Relaxed point defects in Zn2TeSe (I-42d)

Each is one defect in a periodic cell, named by the atoms that it adds and removes. Nearby atoms may have rearranged, and its site needn't be the most stable one. Unless it was free, the lattice is the bulk crystal's, which may come from another functional.

One Se vacancy (Se11Te12Zn24, charge +2), loosely relaxed in r2SCAN+rVV10:
47
Lattice="2.9302 -8.7905 -5.8567 2.9302 8.7905 -5.8567 8.7905 -2.9302 5.8567" pbc="T T T"
Te 5.796 -2.935 -8.831
Zn 7.667 -1.649 -7.721
Zn 4.032 1.659 -7.73
Zn 4.426 -4.588 -7.318
Se 5.86 -5.889 -5.862
Te 8.73 -2.914 -5.807
Te 2.944 2.915 -5.82
Zn 13.034 -4.367 -4.459
Zn 10.391 -1.43 -4.47
Zn 4.522 -7.365 -4.45
Zn 7.145 -4.463 -4.382
Zn 4.545 4.44 -4.432
Zn 4.191 -1.842 -4.014
Zn 7.517 1.831 -3.974
Se 5.922 -8.75 -2.991
Te 2.988 -5.843 -2.96
Se 11.637 -2.971 -2.999
Te 8.795 -5.857 -2.925
Se 5.891 -3.005 -2.854
Te 8.823 -0.047 -2.89
Te 2.926 0.054 -2.91
Se 11.733 2.902 -2.932
Se 5.81 3.025 -2.865
Te 8.784 5.855 -2.931
Zn 10.261 -10.112 -1.505
Zn 7.378 -7.492 -1.465
Zn 10.197 -4.223 -1.45
Zn 1.441 -1.599 -1.48
Zn 4.367 -4.267 -1.378
Zn 7.313 -1.603 -1.413
Zn 4.431 1.6 -1.429
Zn 10.278 1.616 -1.429
Zn 7.328 4.314 -1.402
Te 11.723 -5.863 -0.071
Se 8.82 -8.798 -0.018
Te 5.882 -5.894 -0.02
Se 2.921 -2.893 -0.005
Se 8.768 -2.939 0.025
Te 5.9 0.023 0.005
Se 8.784 2.932 -0.011
Zn 10.122 -7.316 1.433
Zn 4.312 -1.462 1.424
Zn 7.469 -4.415 1.487
Zn 10.074 -1.477 1.459
Zn 7.493 1.483 1.48
Se 8.805 0.004 2.923
Te 8.778 -2.93 5.827

One Se vacancy (Se11Te12Zn24, charge -2), relaxed in r2SCAN+rVV10:
47
Lattice="2.9302 -8.7905 -5.8567 2.9302 8.7905 -5.8567 8.7905 -2.9302 5.8567" pbc="T T T"
Te 5.876 -2.969 -8.886
Zn 6.742 -0.832 -7.386
Zn 4.91 0.797 -7.4
Zn 4.401 -4.432 -7.308
Te 8.596 -2.698 -5.976
Te 3.111 2.672 -5.956
Se 5.845 5.816 -5.862
Se 5.875 -5.784 -5.837
Te 3.166 -2.697 -5.77
Te 8.577 2.708 -5.754
Zn 10.369 -1.455 -4.467
Zn 4.564 -7.271 -4.4
Zn 13.002 -4.449 -4.432
Zn 7.22 -4.271 -4.379
Zn 4.52 4.268 -4.426
Zn 5.038 -0.918 -4.335
Zn 6.694 0.866 -4.319
Se 5.834 -8.791 -2.961
Te 2.909 -5.835 -2.97
Se 11.718 -2.923 -3.023
Te 8.795 -5.803 -2.905
Te 2.908 0.009 -2.861
Te 8.836 -0.044 -2.876
Se 5.877 2.904 -2.901
Se 11.72 2.894 -2.918
Te 8.767 5.862 -2.931
Se 5.865 -2.922 -2.849
Zn 10.257 -10.086 -1.488
Zn 7.258 -7.423 -1.483
Zn 10.348 -4.228 -1.452
Zn 4.425 -4.33 -1.448
Zn 7.401 -1.674 -1.415
Zn 1.444 -1.607 -1.446
Zn 10.352 1.473 -1.414
Zn 4.368 1.662 -1.448
Zn 7.208 4.342 -1.431
Se 8.763 2.904 -0.067
Te 11.703 -11.698 0.002
Se 8.824 -8.708 -0.033
Te 5.87 -0.004 -0.008
Se 8.785 -3.023 0.086
Zn 10.24 -7.199 1.391
Zn 4.223 -1.459 1.439
Zn 7.341 -4.541 1.457
Zn 10.153 -1.46 1.479
Zn 7.445 1.492 1.468
Se 8.81 0.045 2.929

One Te vacancy (Se12Te11Zn24, charge +2), relaxed in r2SCAN+rVV10:
47
Lattice="2.9302 -8.7905 -5.8567 2.9302 8.7905 -5.8567 8.7905 -2.9302 5.8567" pbc="T T T"
Te 5.896 -2.903 -8.809
Se 8.821 -0.035 -8.78
Te 5.821 2.902 -8.804
Zn 4.381 -4.479 -7.302
Zn 7.303 -1.283 -7.29
Zn 4.407 1.287 -7.284
Se 5.879 -5.834 -5.904
Te 2.931 -2.882 -5.859
Te 8.768 -2.913 -5.868
Se 5.864 0.009 -5.825
Se 11.718 0 -5.825
Te 8.797 2.927 -5.847
Se 5.868 5.829 -5.816
Zn 7.186 -4.365 -4.387
Zn 10.342 -1.465 -4.403
Zn 4.533 -1.439 -4.372
Zn 7.195 1.473 -4.376
Zn 4.511 4.339 -4.403
Zn 4.877 -7.016 -4.104
Zn 12.723 -4.696 -4.115
Te 8.786 -5.859 -2.942
Se 5.83 -2.94 -2.929
Se 11.711 -2.895 -2.941
Te 2.894 0.047 -2.906
Te 8.783 -0.002 -2.925
Se 5.86 2.934 -2.928
Se 11.71 2.908 -2.935
Te 8.819 5.81 -2.912
Zn 9.962 -9.798 -1.767
Zn 1.777 -1.92 -1.75
Zn 4.405 -4.284 -1.456
Zn 10.234 -4.237 -1.484
Zn 7.31 -1.62 -1.49
Zn 4.436 1.6 -1.459
Zn 10.279 1.553 -1.467
Zn 7.332 -7.446 -1.442
Zn 7.271 4.271 -1.448
Se 8.788 2.918 -0.061
Se 8.778 -2.93 -0.029
Te 5.873 -0.011 -0.013
Te 11.722 -0.026 -0.008
Zn 10.142 -7.295 1.42
Zn 7.502 -4.395 1.423
Zn 4.307 -1.472 1.445
Zn 10.086 -1.483 1.417
Zn 7.456 1.472 1.43
Se 8.826 0.024 2.911

One Te vacancy (Se12Te11Zn24, charge -2), relaxed in r2SCAN+rVV10:
47
Lattice="2.9302 -8.7905 -5.8567 2.9302 8.7905 -5.8567 8.7905 -2.9302 5.8567" pbc="T T T"
Te 5.797 -2.725 -8.998
Zn 4.377 -4.451 -7.534
Zn 7.337 -1.33 -7.376
Zn 4.391 1.309 -7.395
Zn 13.057 -2.264 -6.356
Se 5.839 -5.757 -5.982
Te 8.8 -2.944 -5.897
Se 5.84 -0.026 -5.875
Se 11.798 -0.074 -5.826
Zn 4.514 -7.643 -4.824
Zn 13.072 -4.069 -4.772
Zn 4.501 4.482 -4.458
Zn 7.175 -4.419 -4.441
Zn 4.467 -1.461 -4.389
Zn 10.364 -1.431 -4.376
Zn 7.168 1.48 -4.447
Te 3.006 -6.045 -3.119
Te 8.798 -5.872 -2.954
Se 5.84 -2.946 -2.959
Se 5.843 2.982 -3.006
Se 5.903 -8.793 -2.927
Se 11.659 -2.949 -2.925
Te 2.862 0.021 -2.915
Te 8.733 0.014 -2.929
Zn 4.342 -4.338 -1.565
Zn 10.295 1.663 -1.556
Zn 7.41 -7.547 -1.465
Zn 4.369 1.67 -1.548
Zn 7.368 4.232 -1.531
Zn 10.214 -4.237 -1.441
Zn 7.265 -1.601 -1.44
Zn 1.697 -0.676 -0.55
Se 2.937 -2.891 -0.057
Te 11.736 0.009 -0.066
Te 5.889 -5.877 -0.045
Te 11.707 -5.88 -0.029
Se 8.747 -2.915 0.015
Te 5.803 0.032 0
Se 8.778 2.883 -0.034
Zn 10.089 -7.334 1.529
Zn 7.503 -4.478 1.52
Zn 4.298 -1.544 1.526
Zn 10.086 -1.376 1.472
Zn 7.532 1.397 1.481
Se 8.905 -5.791 2.999
Te 5.987 -2.92 2.993
Se 8.738 -0.075 2.992

One Te vacancy (Se12Te11Zn24, charge +1, atomic moments summing to 0.4 μB), relaxed in r2SCAN+rVV10:
47
Lattice="2.9302 -8.7905 -5.8567 2.9302 8.7905 -5.8567 8.7905 -2.9302 5.8567" pbc="T T T"
Te 5.844 -2.855 -8.859
Se 8.803 -0.033 -8.779
Te 5.821 2.906 -8.803
Zn 4.384 -4.464 -7.364
Zn 7.293 -1.328 -7.304
Zn 4.373 1.286 -7.313
Se 5.854 -5.832 -5.906
Te 8.787 -2.927 -5.865
Te 8.784 2.919 -5.863
Se 5.838 -0.008 -5.838
Se 11.732 -0.02 -5.834
Se 5.839 5.846 -5.814
Zn 13.113 -4.293 -4.56
Zn 7.18 -4.376 -4.392
Zn 4.506 -1.454 -4.361
Zn 10.38 -1.478 -4.381
Zn 7.178 1.455 -4.388
Zn 4.496 4.367 -4.364
Zn 4.777 -7.104 -4.19
Se 11.76 -2.941 -2.989
Te 8.788 -5.859 -2.939
Se 5.832 -2.941 -2.922
Te 2.868 0.022 -2.875
Te 8.779 -0.013 -2.931
Se 5.851 2.919 -2.929
Se 11.693 2.912 -2.922
Te 8.814 5.808 -2.909
Zn 1.559 -1.765 -1.559
Zn 10.157 -10.062 -1.526
Zn 7.349 -7.468 -1.456
Zn 4.374 -4.267 -1.46
Zn 10.268 -4.233 -1.508
Zn 7.309 -1.617 -1.473
Zn 4.42 1.597 -1.456
Zn 10.228 1.582 -1.451
Zn 7.299 4.229 -1.451
Te 11.718 -5.832 -0.008
Se 8.791 -2.933 -0.025
Te 5.868 -0.008 0.007
Te 11.712 -0.013 -0.003
Se 8.801 2.939 -0.004
Zn 10.126 -7.3 1.436
Zn 7.484 -4.399 1.426
Zn 10.087 -1.469 1.445
Zn 4.293 -1.48 1.466
Zn 7.482 1.463 1.469
Se 8.797 -0.028 2.962

One Te vacancy (Se12Te11Zn24, charge -1, atomic moments summing to 0.6 μB), relaxed in r2SCAN+rVV10:
47
Lattice="2.9302 -8.7905 -5.8567 2.9302 8.7905 -5.8567 8.7905 -2.9302 5.8567" pbc="T T T"
Te 5.784 -2.76 -8.972
Zn 4.35 -4.481 -7.499
Zn 7.297 -1.339 -7.362
Zn 4.389 1.328 -7.374
Zn 13.201 -2.151 -6.493
Se 5.806 -5.822 -5.958
Te 8.776 -2.95 -5.906
Se 5.817 -0.02 -5.86
Se 11.799 -0.101 -5.85
Zn 4.463 -7.615 -4.76
Zn 13.109 -4.088 -4.738
Zn 7.155 -4.425 -4.439
Zn 4.458 -1.471 -4.371
Zn 10.342 -1.43 -4.399
Zn 7.169 1.479 -4.444
Zn 4.508 4.477 -4.442
Te 2.988 -6.003 -3.089
Se 5.862 -8.821 -2.968
Te 8.79 -5.877 -2.966
Se 5.84 -2.943 -2.951
Se 11.704 -2.924 -2.984
Se 5.838 2.969 -2.998
Te 2.839 0.016 -2.872
Te 8.753 0.03 -2.935
Zn 7.379 -7.541 -1.499
Zn 4.342 -4.296 -1.54
Zn 10.243 -4.25 -1.49
Zn 7.302 -1.606 -1.461
Zn 4.385 1.652 -1.532
Zn 10.308 1.665 -1.544
Zn 7.344 4.227 -1.53
Zn 1.545 -0.762 -0.637
Te 5.888 -5.871 -0.044
Te 11.701 -5.875 -0.028
Se 8.786 -2.925 -0.011
Se 2.924 -2.843 -0.013
Te 5.859 0.037 -0.006
Te 11.73 0.009 -0.041
Se 8.811 2.934 -0.03
Zn 10.073 -7.329 1.513
Zn 7.551 -4.489 1.498
Zn 4.353 -1.51 1.52
Zn 10.077 -1.386 1.485
Zn 7.557 1.418 1.502
Se 8.921 -5.789 3.017
Te 6.005 -2.953 3.007
Se 8.717 -0.1 3.017

One Zn vacancy (Se12Te12Zn23, charge -2), loosely relaxed in r2SCAN+rVV10:
47
Lattice="2.9302 -8.7905 -5.8567 2.9302 8.7905 -5.8567 8.7905 -2.9302 5.8567" pbc="T T T"
Te 5.845 -2.918 -8.787
Zn 7.402 -1.306 -7.367
Zn 4.466 1.401 -7.393
Zn 4.469 -4.571 -7.283
Se 5.868 -0.008 -5.876
Te 2.936 2.924 -5.868
Se 5.786 -5.935 -5.815
Te 8.788 -2.95 -5.847
Se 11.741 -0.004 -5.834
Te 3.053 -8.691 -5.729
Zn 7.111 -4.457 -4.459
Zn 13.102 -4.34 -4.483
Zn 4.529 -1.461 -4.412
Zn 10.417 -1.484 -4.398
Zn 7.186 1.474 -4.424
Zn 4.521 4.419 -4.396
Te 3.036 -5.944 -3.052
Se 5.802 -8.732 -2.963
Te 8.765 -5.861 -2.924
Se 5.843 -2.947 -2.937
Se 11.737 -2.94 -2.921
Te 2.93 -0.001 -2.918
Te 8.787 -0.005 -2.938
Se 5.863 2.933 -2.942
Se 11.71 2.944 -2.911
Zn 7.306 -7.573 -1.499
Zn 4.295 -4.306 -1.52
Zn 10.26 -4.263 -1.473
Zn 7.296 -1.611 -1.471
Zn 10.249 1.611 -1.457
Zn 7.334 4.266 -1.48
Zn 10.322 -10.194 -1.38
Zn 1.389 -1.545 -1.389
Zn 4.345 1.692 -1.432
Te 5.87 -5.868 -0.038
Te 11.712 -5.875 0
Se 2.929 -2.924 0.002
Se 8.781 -2.932 0.001
Te 5.84 -0.002 -0.007
Se 8.777 2.925 0.007
Zn 7.439 -4.411 1.464
Zn 10.119 -1.459 1.48
Zn 4.189 -1.415 1.536
Zn 7.445 1.452 1.476
Zn 10.158 -7.365 1.564
Te 5.87 -2.906 2.93
Se 8.788 -0.004 2.943

One Zn vacancy (Se12Te12Zn23, charge -1, atomic moments summing to 0.7 μB), relaxed in r2SCAN+rVV10:
47
Lattice="2.9302 -8.7905 -5.8567 2.9302 8.7905 -5.8567 8.7905 -2.9302 5.8567" pbc="T T T"
Te 5.844 -2.921 -8.789
Zn 7.392 -1.32 -7.36
Zn 4.448 1.338 -7.368
Zn 4.478 -4.581 -7.289
Se 5.869 -0.022 -5.86
Te 2.952 2.93 -5.88
Se 5.761 -5.94 -5.781
Te 8.789 -2.953 -5.842
Se 11.736 -0.018 -5.846
Te 3.046 -8.657 -5.694
Zn 7.12 -4.46 -4.462
Zn 13.1 -4.346 -4.481
Zn 4.521 -1.461 -4.397
Zn 10.41 -1.485 -4.396
Zn 7.178 1.472 -4.411
Zn 4.526 4.416 -4.388
Te 2.987 -5.954 -3.03
Se 5.791 -8.736 -2.948
Te 8.763 -5.871 -2.92
Se 5.854 -2.941 -2.941
Se 11.732 -2.949 -2.928
Te 2.923 0.01 -2.901
Te 8.784 -0.005 -2.937
Se 5.857 2.935 -2.932
Zn 7.3 -7.566 -1.496
Zn 4.348 -4.301 -1.525
Zn 10.247 -4.26 -1.485
Zn 7.299 -1.606 -1.468
Zn 10.248 1.607 -1.467
Zn 7.332 4.268 -1.481
Zn 10.333 -10.18 -1.405
Zn 1.397 -1.535 -1.387
Zn 4.335 1.709 -1.422
Te 5.87 -5.871 -0.019
Te 11.724 -5.861 -0.016
Se 2.925 -2.937 -0.01
Se 8.781 -2.931 0.001
Te 5.837 0.014 -0.006
Se 8.787 2.93 -0.003
Zn 10.153 -7.347 1.481
Zn 7.452 -4.406 1.464
Zn 10.124 -1.461 1.473
Zn 4.192 -1.41 1.507
Zn 7.456 1.462 1.467
Se 8.805 -5.857 2.947
Te 5.869 -2.904 2.932
Se 8.8 0.006 2.93

One interstitial Se atom (Se13Te12Zn24, charge -2), loosely relaxed in r2SCAN+rVV10:
49
Lattice="2.9302 -8.7905 -5.8567 2.9302 8.7905 -5.8567 8.7905 -2.9302 5.8567" pbc="T T T"
Te 5.91 -0.225 -11.47
Se 8.826 -0.008 -8.75
Te 5.843 -3.076 -8.731
Zn 4.738 1.153 -7.507
Zn 7.32 -1.413 -7.382
Zn 4.353 -4.692 -7.194
Te 3.332 2.705 -6.164
Se 6.024 -5.866 -5.814
Te 2.959 -2.933 -5.786
Te 8.759 -2.856 -5.8
Se 5.99 -0.084 -5.844
Se 11.645 0.008 -5.668
Zn 4.476 4.357 -4.575
Zn 4.667 -7.368 -4.488
Zn 12.926 -4.631 -4.358
Zn 4.558 -1.433 -4.357
Zn 7.236 1.472 -4.392
Zn 7.258 -4.402 -4.303
Zn 10.356 -1.479 -4.237
Te 3.102 -5.862 -3.056
Se 5.849 3.001 -3.056
Te 2.898 0.063 -3.01
Te 8.887 -5.878 -2.886
Se 11.782 -2.995 -2.916
Se 5.89 -2.916 -2.893
Te 8.779 0.037 -2.846
Se 11.689 2.916 -2.826
Zn 7.101 4.651 -1.789
Zn 4.392 1.671 -1.617
Zn 1.479 -1.545 -1.492
Zn 7.388 -7.501 -1.444
Zn 4.419 -4.258 -1.449
Zn 10.313 -4.23 -1.393
Zn 7.335 -1.577 -1.4
Zn 10.197 1.567 -1.206
Zn 10.143 -10.34 -0.998
Se 8.606 3.496 -0.403
Te 5.819 0.112 -0.108
Te 5.925 -5.848 0.012
Se 2.971 -2.881 -0.032
Se 8.796 -2.934 0.029
Se 9.531 0.965 1.028
Zn 7.381 1.879 1.037
Zn 4.273 -1.336 1.378
Zn 10.021 -1.308 1.474
Zn 10.111 -7.286 1.564
Zn 7.494 -4.379 1.552
Te 5.911 -2.711 2.833
Se 8.748 -0.402 3.573

One interstitial Se atom (Se13Te12Zn24, charge -1, atomic moments summing to 0.6 μB), loosely relaxed in r2SCAN+rVV10:
49
Lattice="2.9302 -8.7905 -5.8567 2.9302 8.7905 -5.8567 8.7905 -2.9302 5.8567" pbc="T T T"
Te 5.851 -0.142 -11.569
Te 5.857 -3.005 -8.734
Zn 4.675 1.246 -7.507
Zn 7.325 -1.355 -7.351
Zn 4.454 -4.551 -7.111
Te 3.271 2.822 -6.104
Se 5.941 -0.024 -5.855
Se 6.066 -5.846 -5.771
Te 2.949 -2.892 -5.802
Te 8.8 -2.855 -5.829
Se 11.641 0.07 -5.736
Zn 4.631 -7.35 -4.503
Zn 4.513 4.417 -4.491
Zn 4.588 -1.45 -4.37
Zn 7.225 1.486 -4.392
Zn 12.981 -4.526 -4.336
Zn 7.316 -4.384 -4.301
Zn 10.375 -1.435 -4.294
Te 3.063 -5.827 -3.076
Te 2.931 0.021 -3.03
Se 5.87 3.008 -3.018
Se 5.869 -8.787 -2.921
Te 8.865 -5.89 -2.86
Se 5.901 -2.936 -2.928
Se 11.77 -2.933 -2.926
Te 8.785 0.042 -2.849
Se 11.657 2.895 -2.827
Zn 7.23 4.55 -1.703
Zn 4.356 1.687 -1.622
Zn 7.301 -7.456 -1.451
Zn 4.397 -4.235 -1.48
Zn 10.331 -4.241 -1.459
Zn 1.448 -1.555 -1.52
Zn 7.329 -1.602 -1.448
Zn 10.089 -10.192 -1.185
Zn 10.132 1.518 -1.114
Te 5.757 0.049 -0.169
Se 8.649 3.309 -0.245
Te 5.874 -5.814 0.007
Se 8.78 -2.994 -0.047
Se 2.936 -2.879 -0.049
Zn 7.23 1.739 1.104
Zn 10.218 -1.479 1.21
Zn 4.236 -1.365 1.377
Se 9.323 0.74 1.365
Zn 10.098 -7.242 1.534
Zn 7.516 -4.417 1.524
Te 5.916 -2.748 2.804
Se 9.162 -0.586 3.755

One interstitial Te atom (Se12Te13Zn24, charge -2), loosely relaxed in r2SCAN+rVV10:
49
Lattice="2.9302 -8.7905 -5.8567 2.9302 8.7905 -5.8567 8.7905 -2.9302 5.8567" pbc="T T T"
Te 5.891 -3.055 -8.738
Zn 4.809 1.102 -7.555
Zn 7.344 -1.401 -7.384
Zn 4.324 -4.694 -7.278
Te 3.509 2.848 -6.396
Se 5.996 -5.855 -5.894
Te 2.93 -2.953 -5.824
Te 8.759 -2.867 -5.807
Se 5.975 -0.119 -5.848
Se 11.607 -0.04 -5.65
Te 3.02 8.546 -5.656
Zn 4.512 4.356 -4.62
Zn 4.727 -7.392 -4.542
Zn 12.952 -4.62 -4.353
Zn 7.198 -4.377 -4.351
Zn 4.51 -1.456 -4.407
Zn 7.219 1.439 -4.426
Zn 10.333 -1.511 -4.208
Te 3.159 -5.908 -3.145
Se 5.84 2.969 -3.089
Te 2.871 0.076 -3.03
Se 5.92 -8.808 -2.912
Te 8.811 -5.834 -2.894
Se 11.786 -3.013 -2.912
Se 5.86 -2.894 -2.915
Te 8.748 0.024 -2.866
Se 11.706 2.942 -2.916
Zn 7.071 4.582 -1.772
Zn 4.394 1.67 -1.635
Zn 4.4 -4.281 -1.504
Zn 1.515 -1.593 -1.518
Zn 7.398 -7.52 -1.444
Zn 10.295 -4.234 -1.404
Zn 7.301 -1.562 -1.396
Zn 10.196 1.656 -1.37
Zn 10.054 -10.478 -0.957
Se 8.627 3.482 -0.39
Se 3.025 -2.87 -0.052
Te 5.83 0.157 -0.102
Te 5.876 -5.892 -0.037
Se 8.728 -2.977 0.008
Te 9.668 0.807 0.996
Zn 7.414 1.865 1.162
Zn 4.309 -1.323 1.352
Zn 10.119 -7.351 1.541
Zn 7.431 -4.433 1.479
Zn 9.634 -1.553 1.822
Te 5.865 -2.788 2.814
Se 8.476 -0.303 3.628

One interstitial Te atom (Se12Te13Zn24, charge -1, atomic moments summing to 0.6 μB), loosely relaxed in r2SCAN+rVV10:
49
Lattice="2.9302 -8.7905 -5.8567 2.9302 8.7905 -5.8567 8.7905 -2.9302 5.8567" pbc="T T T"
Te 5.83 -2.987 -8.75
Zn 4.608 1.096 -7.497
Zn 7.284 -1.342 -7.37
Zn 4.325 -4.648 -7.293
Te 3.862 3.289 -6.52
Se 5.95 -5.862 -5.909
Te 8.733 2.896 -5.89
Te 8.702 -2.848 -5.818
Se 5.868 -0.095 -5.843
Te 2.97 8.652 -5.76
Se 11.602 -0.004 -5.702
Zn 4.704 -7.405 -4.533
Zn 12.983 -4.466 -4.361
Zn 7.213 -4.422 -4.361
Zn 4.507 -1.52 -4.387
Zn 7.125 1.461 -4.44
Zn 4.667 4.53 -4.421
Zn 10.297 -1.463 -4.275
Te 3.116 -5.94 -3.129
Te 8.838 -5.923 -2.957
Te 2.916 0.005 -2.963
Se 5.845 2.967 -2.985
Se 5.889 -8.797 -2.906
Se 5.86 -2.951 -2.922
Se 11.68 -2.969 -2.909
Te 8.687 0.035 -2.914
Se 11.662 2.967 -2.946
Zn 4.414 1.63 -1.553
Zn 7.124 4.496 -1.594
Zn 7.35 -7.468 -1.454
Zn 4.352 -4.269 -1.491
Zn 1.484 -1.634 -1.482
Zn 9.993 1.82 -1.512
Zn 10.228 -4.308 -1.449
Zn 7.276 -1.593 -1.424
Zn 10.059 -10.319 -1.109
Se 8.562 3.311 -0.132
Te 11.695 -5.893 0.023
Se 8.679 -3.044 -0.033
Se 3.089 -2.764 -0.006
Te 5.917 0.126 -0.033
Te 10.128 0.524 0.747
Zn 4.37 -1.296 1.44
Zn 7.676 1.442 1.43
Zn 10.104 -7.355 1.538
Zn 7.366 -4.442 1.456
Zn 9.724 -1.732 1.742
Te 5.84 -2.864 2.893
Se 8.506 -0.198 3.366

Se in place of one Zn atom (Se13Te12Zn23, charge +2), relaxed in r2SCAN+rVV10:
48
Lattice="2.9302 -8.7905 -5.8567 2.9302 8.7905 -5.8567 8.7905 -2.9302 5.8567" pbc="T T T"
Te 5.887 -2.929 -8.827
Te 5.756 2.94 -8.732
Se 8.861 -0.203 -8.638
Zn 4.31 -4.442 -7.42
Zn 4.328 1.194 -7.253
Zn 7.25 -1.414 -7.22
Se 5.915 -5.678 -6.008
Te 2.96 2.935 -5.879
Se 5.867 5.834 -5.866
Te 8.812 -2.96 -5.843
Se 5.856 -0.018 -5.819
Se 11.708 -0.001 -5.847
Te 8.793 2.923 -5.839
Se 4.571 -7.304 -4.396
Zn 4.509 -1.457 -4.368
Zn 10.372 -1.452 -4.384
Zn 7.195 1.458 -4.374
Zn 4.562 4.363 -4.398
Zn 7.205 -4.355 -4.331
Zn 12.978 -4.438 -4.315
Te 8.773 -5.88 -2.933
Se 5.847 -2.914 -2.928
Se 11.681 -2.938 -2.93
Te 2.916 0.04 -2.935
Te 8.79 0.002 -2.922
Se 5.888 2.938 -2.928
Zn 10.208 -9.983 -1.542
Zn 10.211 -4.254 -1.469
Zn 1.547 -1.611 -1.492
Zn 7.315 -1.592 -1.463
Zn 4.439 1.593 -1.51
Zn 10.262 1.592 -1.473
Zn 7.342 4.254 -1.468
Zn 7.335 -7.442 -1.433
Zn 4.469 -4.237 -1.439
Te 11.715 -5.83 -0.007
Se 8.777 -2.92 -0.02
Te 5.845 0.006 0
Se 8.815 2.935 -0.016
Te 11.64 5.866 -0.049
Zn 10.069 -7.261 1.384
Zn 7.508 -4.396 1.446
Zn 4.312 -1.53 1.432
Zn 10.109 -1.472 1.42
Zn 7.452 1.486 1.431
Te 5.916 -2.949 2.948
Se 8.796 0.017 2.869
Se 8.814 -5.853 2.954

Se in place of one Zn atom (Se13Te12Zn23, charge +1, atomic moments summing to 0.6 μB), relaxed in r2SCAN+rVV10:
48
Lattice="2.9302 -8.7905 -5.8567 2.9302 8.7905 -5.8567 8.7905 -2.9302 5.8567" pbc="T T T"
Te 5.861 -2.926 -8.838
Te 5.763 2.979 -8.718
Se 8.878 -0.231 -8.615
Zn 4.274 -4.445 -7.458
Zn 4.346 1.212 -7.283
Zn 7.254 -1.438 -7.229
Se 5.917 -5.628 -6.051
Te 2.945 2.917 -5.882
Se 5.846 5.851 -5.854
Te 8.841 -2.945 -5.838
Se 5.857 -0.022 -5.829
Se 11.741 -0.019 -5.839
Zn 13.02 -4.4 -4.408
Zn 7.214 -4.339 -4.372
Zn 4.506 -1.46 -4.375
Zn 10.404 -1.455 -4.372
Zn 7.199 1.465 -4.39
Zn 4.542 4.367 -4.402
Se 4.9 -7.011 -4.12
Te 8.747 -5.893 -2.941
Se 11.698 -2.961 -2.934
Se 5.837 -2.93 -2.934
Te 2.889 0.013 -2.941
Te 8.783 -0.009 -2.931
Se 5.872 2.927 -2.939
Se 11.733 2.922 -2.919
Zn 10.257 -10.084 -1.488
Zn 10.201 -4.262 -1.491
Zn 1.467 -1.592 -1.453
Zn 7.294 -1.593 -1.472
Zn 4.39 1.599 -1.523
Zn 10.254 1.588 -1.48
Zn 7.335 4.24 -1.472
Zn 7.344 -7.501 -1.426
Zn 4.42 -4.227 -1.43
Te 5.863 -5.877 -0.013
Te 11.703 -5.83 -0.018
Se 8.755 -2.935 -0.029
Te 5.818 0.012 -0.014
Se 8.796 2.912 -0.019
Te 11.68 5.864 -0.019
Zn 10.079 -7.275 1.395
Zn 4.297 -1.529 1.441
Zn 10.092 -1.482 1.418
Zn 7.438 1.476 1.425
Zn 7.478 -4.415 1.451
Te 5.897 -2.958 2.937
Se 8.758 -0.008 2.863

Te in place of one Zn atom (Se12Te13Zn23, charge +2), relaxed in r2SCAN+rVV10:
48
Lattice="2.9302 -8.7905 -5.8567 2.9302 8.7905 -5.8567 8.7905 -2.9302 5.8567" pbc="T T T"
Te 5.884 -2.892 -8.854
Te 5.718 2.977 -8.68
Se 8.917 -0.297 -8.539
Zn 4.289 -4.401 -7.472
Zn 7.233 -1.457 -7.173
Zn 4.314 1.192 -7.236
Se 5.973 -5.579 -6.113
Te 2.942 2.928 -5.861
Se 5.865 5.849 -5.856
Te 8.836 -2.966 -5.815
Se 5.853 -0.016 -5.81
Se 11.737 -0.009 -5.821
Te 8.806 2.918 -5.85
Te 4.677 -7.299 -4.388
Zn 4.504 -1.456 -4.364
Zn 10.383 -1.447 -4.367
Zn 7.212 1.461 -4.385
Zn 4.554 4.366 -4.402
Zn 12.962 -4.425 -4.337
Zn 7.217 -4.341 -4.328
Se 5.904 2.944 -2.954
Te 8.754 -5.896 -2.928
Se 5.836 -2.921 -2.929
Se 11.678 -2.946 -2.917
Te 2.907 0.043 -2.938
Te 8.787 0.002 -2.917
Se 11.735 2.93 -2.908
Zn 10.191 -9.981 -1.564
Zn 10.195 -4.266 -1.467
Zn 1.542 -1.626 -1.509
Zn 7.297 -1.587 -1.469
Zn 4.449 1.61 -1.544
Zn 10.259 1.589 -1.468
Zn 7.337 4.252 -1.468
Zn 7.36 -7.47 -1.403
Zn 4.467 -4.227 -1.42
Te 11.605 5.839 -0.101
Te 11.713 -5.83 -0.008
Se 8.761 -2.919 -0.028
Te 5.822 0.014 -0.005
Se 8.802 2.928 -0.019
Zn 10.077 -7.251 1.395
Zn 7.512 -4.405 1.441
Zn 4.327 -1.544 1.448
Zn 10.087 -1.478 1.423
Zn 7.438 1.487 1.421
Te 5.92 -2.97 2.943
Se 8.779 0.023 2.859
